Relaxed structures from a DFT study of Li on In's site in In2O3 (Ia-3)

They can include metastable forms and reference structures, such as a clean host or a free molecule. Learned potentials proposed many of the starting structures, and made any amorphous part.

A periodic cell (In63LiO96, charge -2), relaxed in r2SCAN:
160
Lattice="-10.1569 0 10.1569 -10.1569 0 -10.1569 0 -10.1569 -10.1569" pbc="T T T"
O -8.941 -9.03 -16.792
O -11.791 -8.883 -16.271
In -10.171 -7.678 -15.621
In -7.653 -9.804 -15.27
O -13.682 -8.976 -14.094
O -9.053 -8.582 -14.011
O -11.259 -6.645 -14.038
O -6.282 -9.044 -13.673
In -4.735 -10.151 -12.695
In -12.687 -7.624 -12.709
In -7.621 -7.623 -12.7
In -10.505 -5.078 -12.696
O -11.352 -9.039 -11.717
O -8.958 -6.194 -11.726
O -3.958 -8.586 -11.354
O -6.196 -6.652 -11.352
O -11.259 -3.512 -11.353
O -8.588 -8.961 -11.263
O -14.119 -8.581 -11.347
O -11.732 -6.279 -11.269
In -10.159 -7.615 -10.503
In -12.7 -9.806 -10.157
In -7.62 -5.423 -10.154
In -2.496 -9.822 -10.116
In -12.68 -4.718 -10.144
In -15.237 -7.617 -9.804
In -5.065 -7.622 -9.808
In -10.171 -2.479 -9.77
O -11.793 -1.275 -9.123
O -16.794 -8.959 -9.049
O -6.663 -8.962 -9.04
O -11.271 -8.585 -8.956
O -1.17 -8.533 -9.014
O -9.043 -6.662 -8.958
O -13.661 -6.275 -9.042
O -3.514 -6.272 -9.034
O -8.587 -3.898 -9.042
O -14.124 -3.509 -8.957
O -14.028 -9.04 -8.581
O -3.913 -9.042 -8.587
O -16.433 -6.2 -8.575
O -6.278 -6.2 -8.586
O -11.353 -3.988 -8.578
O -8.942 -1.127 -8.599
In -17.805 -7.65 -7.611
In -2.502 -7.668 -7.616
In -12.696 -7.612 -7.616
In -7.618 -7.62 -7.619
In -14.886 -5.068 -7.621
In -9.807 -5.074 -7.622
In -4.73 -5.089 -7.614
In -12.658 -2.489 -7.619
In -7.648 -2.507 -7.624
Li -10.357 -0.003 -7.614
O -1.196 -6.168 -6.657
O -6.276 -3.957 -6.659
O -8.965 -9.043 -6.65
O -11.347 -6.201 -6.647
O -16.435 -3.957 -6.649
O -14.069 -1.115 -6.647
O -16.315 -8.587 -6.285
O -6.203 -8.584 -6.27
O -14.112 -6.646 -6.274
O -3.967 -6.648 -6.277
O -9.031 -3.525 -6.269
O -11.73 -8.964 -6.193
O -18.744 -6.259 -6.192
O -8.582 -6.283 -6.193
O -13.67 -3.884 -6.2
O -3.504 -3.882 -6.192
O -11.325 -1.621 -6.223
O -6.637 -1.198 -6.186
In -10.158 -7.617 -5.424
In -15.222 -2.534 -5.426
In -5.08 -2.54 -5.431
In -7.619 -9.809 -5.077
In -12.697 -5.415 -5.081
In -2.523 -5.439 -5.091
In -17.777 -4.734 -5.081
In -7.615 -4.731 -5.085
In -12.653 -0.334 -5.119
In -10.174 -2.528 -4.753
In -15.236 -7.622 -4.737
In -5.065 -7.625 -4.734
O -13.666 -8.961 -3.969
O -16.804 -6.274 -3.96
O -6.647 -6.276 -3.961
O -1.575 -3.878 -3.966
O -8.583 -1.2 -3.962
O -9.038 -8.583 -3.886
O -11.276 -6.653 -3.889
O -11.734 -3.896 -3.941
O -16.353 -3.504 -3.883
O -6.191 -3.512 -3.882
O -14.115 -1.571 -3.88
O -3.962 -1.576 -3.887
O -6.282 -9.041 -3.505
O -14.042 -6.197 -3.509
O -3.877 -6.193 -3.508
O -19.115 -3.963 -3.509
O -8.964 -3.961 -3.51
O -11.352 -1.114 -3.47
In -12.696 -7.624 -2.536
In -7.62 -7.618 -2.532
In -15.581 -5.079 -2.539
In -10.504 -5.078 -2.539
In -5.418 -5.078 -2.539
In -17.778 -2.534 -2.534
In -12.696 -2.533 -2.542
In -7.62 -2.539 -2.546
In -2.53 -2.532 -2.525
In -14.892 -0.006 -2.54
In -9.809 0 -2.541
O -11.351 -9.043 -1.608
O -8.963 -6.196 -1.567
O -14.042 -3.959 -1.569
O -3.877 -3.963 -1.569
O -16.439 -1.113 -1.561
O -6.282 -1.116 -1.573
O -6.191 -6.645 -1.196
O -11.276 -3.504 -1.189
O -19.21 -1.575 -1.223
O -9.038 -1.573 -1.192
O -8.582 -8.956 -1.115
O -11.734 -6.26 -1.138
O -16.803 -3.883 -1.118
O -6.647 -3.881 -1.116
O -13.666 -1.195 -1.108
O -3.525 -1.181 -1.14
In -10.174 -7.628 -0.325
In -15.236 -2.535 -0.34
In -5.065 -2.532 -0.343
In -7.615 -5.426 0.007
In -12.698 -4.743 0.003
In -17.81 -0.353 0.036
In -7.619 -0.348 0
In -10.158 -2.54 0.346
O -8.582 -3.874 1.116
O -11.73 -1.193 1.115
O -9.031 -6.633 1.192
O -14.112 -3.511 1.196
O -16.315 -1.569 1.207
O -6.203 -1.573 1.192
O -11.347 -3.956 1.569
O -8.965 -1.114 1.572
In -9.807 -5.083 2.545
In -12.696 -2.545 2.539
In -7.618 -2.537 2.542
In -15.577 0 2.54
In -10.507 0 2.54
In -5.428 0 2.54
O -14.028 -1.117 3.503
O -9.043 -3.495 3.881
O -11.271 -1.572 3.878
O -6.662 -1.195 3.962
In -12.7 -0.35 5.079
In -10.159 -2.542 5.426
O -8.588 -1.196 6.186
O -11.352 -1.118 6.639
In -9.809 0.001 7.62
